Relaxed surfaces of Ti3N (R-3c)

Miller indices refer to the conventional cell with roughly a = 5.1 Å, c = 14.5 Å. A slab's termination, or an adsorbate's site, needn't be the most stable one. Unless it was free, the lattice is the bulk crystal's, which may come from another functional.

A (0001) slab with Ti9 beyond the crystal's formula (N4Ti21), relaxed in r2SCAN:
25
Lattice="5.1315 0 0 -2.5657 4.444 0 0 0 29.1833" pbc="T T F"
Ti 0.86 1.492 7.546
Ti -1.704 2.953 7.546
Ti 0.844 4.443 7.546
Ti 1.662 0.002 9.732
Ti 4.299 1.438 9.732
Ti 1.737 3.003 9.732
N 0 0 10.975
Ti 3.454 0.052 12.195
Ti 0.884 1.426 12.195
Ti 3.359 2.965 12.195
N 2.566 1.481 13.385
Ti 1.782 0 14.592
Ti -0.891 1.544 14.592
Ti 1.675 2.9 14.592
N 0 2.963 15.799
Ti 0.793 1.479 16.988
Ti -1.682 3.018 16.988
Ti 0.889 4.392 16.988
N 0 0 18.209
Ti -0.829 1.441 19.451
Ti 1.733 3.006 19.451
Ti -0.904 4.442 19.451
Ti 3.409 0.001 21.638
Ti 0.862 1.491 21.638
Ti 3.426 2.952 21.638

A (0001) slab with Ti12 beyond the crystal's formula (N6Ti30), relaxed in r2SCAN:
36
Lattice="5.1315 0 0 0 8.888 0 0 0 24.3556" pbc="T T F"
Ti 0.873 1.508 7.444
Ti 3.472 2.928 7.423
Ti 0.871 4.405 7.438
Ti 3.389 5.999 7.519
Ti 0.88 7.403 7.517
Ti 3.355 8.839 7.515
N 5.122 2.963 8.579
Ti 4.223 4.407 9.735
Ti 1.731 5.9 9.726
Ti 4.325 7.439 9.737
Ti 1.673 8.867 9.744
Ti 4.34 1.456 9.753
Ti 1.671 3.026 9.757
N 2.563 4.459 10.974
N 5.13 8.878 10.977
Ti 3.451 0.051 12.179
Ti 0.883 1.422 12.181
Ti 3.355 2.963 12.178
Ti 0.883 4.503 12.175
Ti 3.451 5.875 12.176
Ti 0.791 7.407 12.178
N 2.563 1.466 13.382
N 5.13 5.936 13.378
Ti 1.731 0.026 14.63
Ti 4.223 1.518 14.621
Ti 1.671 2.899 14.599
Ti 4.34 4.47 14.603
Ti 1.673 5.946 14.611
Ti 4.325 7.374 14.619
N 5.122 2.962 15.777
Ti 3.355 5.974 16.84
Ti 0.88 7.411 16.839
Ti 3.389 8.814 16.837
Ti 0.871 1.521 16.917
Ti 3.472 2.998 16.932
Ti 0.873 4.418 16.911

A (0001) slab with Ti3 beyond the crystal's formula (N5Ti18), relaxed in r2SCAN:
23
Lattice="5.1315 0 0 -2.5657 4.444 0 0 0 26.7694" pbc="T T F"
Ti 0.826 1.546 7.388
Ti -1.64 2.956 7.388
Ti 0.815 4.386 7.388
N 0 2.963 8.586
Ti -0.796 1.471 9.747
Ti 1.689 3.019 9.747
Ti -0.894 4.397 9.747
N 0 0 10.967
Ti 3.457 0.057 12.189
Ti 0.887 1.421 12.189
Ti 3.353 2.965 12.189
N 2.566 1.481 13.385
Ti -0.887 1.541 14.581
Ti 1.675 2.905 14.581
Ti -0.788 4.442 14.581
N 0 2.963 15.802
Ti 0.796 1.491 17.023
Ti -1.672 3.009 17.023
Ti 0.876 4.387 17.023
N 0 0 18.183
Ti 1.64 0.006 19.381
Ti 4.306 1.417 19.381
Ti 1.751 3.02 19.381
